Relaxed crystal structures

NaTl2BiF6 (Fm-3m), relaxed in r2SCAN+rVV10:
{"group": "Fm-3m", "cell": {"a": 8.88}, "sites": [["Tl", "8c", 0.25, 0.25, 0.25], ["Na", "4a", 0, 0, 0], ["Bi", "4b", 0.5, 0.5, 0.5], ["F", "24e", 0.2476, 0, 0]]}

Ba2BiTaO6 (Fm-3m), relaxed in r2SCAN+rVV10:
{"group": "Fm-3m", "cell": {"a": 8.577}, "sites": [["Ba", "8c", 0.25, 0.25, 0.25], ["Ta", "4a", 0, 0, 0], ["Bi", "4b", 0.5, 0.5, 0.5], ["O", "24e", 0.2311, 0, 0]]}

Cs2AgBiF6 (Fm-3m), relaxed in HSE06:
{"group": "Fm-3m", "cell": {"a": 9.469}, "sites": [["Cs", "8c", 0.25, 0.25, 0.25], ["Ag", "4a", 0, 0, 0], ["Bi", "4b", 0.5, 0.5, 0.5], ["F", "24e", 0.2616, 0, 0]]}
